Relaxed crystal structures

CoSi (P213), relaxed in r2SCAN-L:
{"group": "P2_13", "cell": {"a": 4.407}, "sites": [["Co", "4a", 0.1045, 0.1045, 0.1045], ["Si", "4a", 0.4066, 0.4066, 0.4066]]}
